Relaxed surfaces of Pb4GeTeS4 (R3m)

Miller indices refer to the conventional cell with roughly a = 4.2 Å, c = 53.0 Å. A slab's termination, or an adsorbate's site, needn't be the most stable one. Unless it was free, the lattice is the bulk crystal's, which may come from another functional.

A (11-20) slab (4 Ge, 16 Pb, 16 S and 4 Te atoms), relaxed in r2SCAN+rVV10 with the first 20 atoms held:
40
Lattice="7.2648 0 0 2.4216 17.3453 0 0 0 20.7115" pbc="T T F"
S 6.054 1.533 9.307
Pb 1.211 3.429 9.307
S 3.632 4.993 9.307
Pb 6.054 6.893 9.307
S 1.211 8.458 9.307
Pb 3.632 10.357 9.307
S 6.054 11.919 9.307
Ge 8.476 13.476 9.307
Te 3.632 15.066 9.307
Pb 6.054 17.319 9.307
S 2.422 1.533 11.404
Pb 4.843 3.429 11.404
S 7.265 4.993 11.404
Pb 2.422 6.893 11.404
S 4.843 8.458 11.404
Pb 7.265 10.357 11.404
S 2.422 11.919 11.404
Ge 4.843 13.476 11.404
Te 7.265 15.066 11.404
Pb 2.422 17.319 11.404
Te 7.272 15.07 7.327
Pb 5.004 3.419 7.438
Pb 2.56 6.874 7.44
Pb 7.355 10.312 7.426
Pb 2.603 17.334 7.371
S 2.352 1.536 7.477
S 7.158 4.993 7.471
S 4.711 8.458 7.472
S 2.191 11.943 7.618
Ge 5.118 13.448 7.573
S 5.823 11.943 13.093
Ge 8.751 13.448 13.138
S 5.984 1.536 13.235
S 3.526 4.993 13.24
S 8.343 8.458 13.239
Pb 1.372 3.419 13.274
Pb 6.193 6.874 13.271
Pb 3.723 10.312 13.286
Pb 6.235 17.334 13.341
Te 3.639 15.07 13.384

A (11-20) slab (4 Ge, 16 Pb, 16 S and 4 Te atoms), relaxed in r2SCAN+rVV10 with the first 20 atoms held:
40
Lattice="7.2648 0 0 2.4216 17.3453 0 0 0 20.7115" pbc="T T F"
Te 7.272 15.07 6.077
Pb 2.603 17.334 6.121
S 2.352 1.536 6.227
Pb 5.004 3.419 6.188
S 7.158 4.993 6.221
Pb 2.56 6.874 6.19
S 4.711 8.458 6.222
Pb 7.355 10.312 6.176
Ge 5.118 13.448 6.323
S 2.191 11.943 6.368
S 6.054 1.533 8.057
Pb 1.211 3.429 8.057
S 3.632 4.993 8.057
Pb 6.054 6.893 8.057
S 1.211 8.458 8.057
Pb 3.632 10.357 8.057
S 6.054 11.919 8.057
Ge 8.476 13.476 8.057
Te 3.632 15.066 8.057
Pb 6.054 17.319 8.057
Pb 4.918 3.326 10.482
Pb 2.45 6.792 10.49
Pb 7.254 10.257 10.482
Te 7.207 15.15 10.582
Pb 2.564 17.164 10.579
S 2.458 1.521 10.664
S 7.252 5.008 10.661
S 4.781 8.466 10.699
S 2.333 11.925 10.686
Ge 4.894 13.439 10.773
S 3.597 4.977 12.248
S 8.375 8.445 12.241
S 6.078 1.531 12.263
S 5.876 11.88 12.255
Ge 8.651 13.457 12.288
Pb 1.383 3.396 12.414
Pb 6.155 6.838 12.436
Pb 3.862 0.009 12.514
Pb 3.635 10.27 12.469
Te 3.622 15.082 12.622

A (11-20) slab with O added as an adsorbate (4 Ge, 1 O, 16 Pb, 16 S and 4 Te atoms), relaxed in r2SCAN+rVV10 with the first 20 atoms held:
41
Lattice="7.2648 0 0 2.4216 17.3453 0 0 0 20.7115" pbc="T T F"
Te 7.272 15.07 6.077
Pb 2.603 17.334 6.121
S 2.352 1.536 6.227
Pb 5.004 3.419 6.188
S 7.158 4.993 6.221
Pb 2.56 6.874 6.19
S 4.711 8.458 6.222
Pb 7.355 10.312 6.176
Ge 5.118 13.448 6.323
S 2.191 11.943 6.368
S 6.054 1.533 8.057
Pb 1.211 3.429 8.057
S 3.632 4.993 8.057
Pb 6.054 6.893 8.057
S 1.211 8.458 8.057
Pb 3.632 10.357 8.057
S 6.054 11.919 8.057
Ge 8.476 13.476 8.057
Te 3.632 15.066 8.057
Pb 6.054 17.319 8.057
Pb 4.883 3.354 10.483
Pb 2.435 6.746 10.488
Pb 7.263 10.179 10.465
S 2.452 1.632 10.619
S 7.257 5.03 10.645
Pb 2.532 17.317 10.569
S 4.792 8.42 10.675
S 2.349 11.846 10.749
Ge 4.979 13.331 10.862
Te 7.304 15.084 10.853
S 6.042 1.617 12.247
S 8.376 8.421 12.247
O 3.872 16.45 12.218
S 3.593 5.004 12.28
S 5.902 11.743 12.308
Pb 1.318 3.392 12.415
Pb 6.11 6.782 12.434
Ge 8.619 13.236 12.434
Pb 3.59 10.107 12.487
Pb 3.672 0.057 12.598
Te 3.792 14.651 12.986

A (11-20) slab with O added as an adsorbate (4 Ge, 1 O, 16 Pb, 16 S and 4 Te atoms), relaxed in r2SCAN+rVV10 with the first 20 atoms held:
41
Lattice="7.2648 0 0 2.4216 17.3453 0 0 0 20.7115" pbc="T T F"
Te 7.272 15.07 6.077
Pb 2.603 17.334 6.121
S 2.352 1.536 6.227
Pb 5.004 3.419 6.188
S 7.158 4.993 6.221
Pb 2.56 6.874 6.19
S 4.711 8.458 6.222
Pb 7.355 10.312 6.176
Ge 5.118 13.448 6.323
S 2.191 11.943 6.368
S 6.054 1.533 8.057
Pb 1.211 3.429 8.057
S 3.632 4.993 8.057
Pb 6.054 6.893 8.057
S 1.211 8.458 8.057
Pb 3.632 10.357 8.057
S 6.054 11.919 8.057
Ge 8.476 13.476 8.057
Te 3.632 15.066 8.057
Pb 6.054 17.319 8.057
Pb 4.929 3.387 10.47
Pb 2.536 6.861 10.484
Pb 7.414 10.319 10.464
Te 7.138 15.291 10.465
S 2.455 1.625 10.615
S 7.3 5.09 10.64
Pb 2.478 17.13 10.605
S 4.861 8.575 10.706
S 2.44 12.104 10.742
Ge 5.008 13.317 10.916
S 6.084 1.542 12.244
S 1.22 8.511 12.241
S 3.654 5.04 12.259
S 6.102 11.792 12.348
Ge 8.692 13.8 12.331
O 2.629 15.29 12.281
Pb 1.425 3.476 12.386
Pb 6.226 6.93 12.415
Pb 3.834 0.08 12.463
Pb 3.677 10.384 12.504
Te 4.216 14.449 13.218
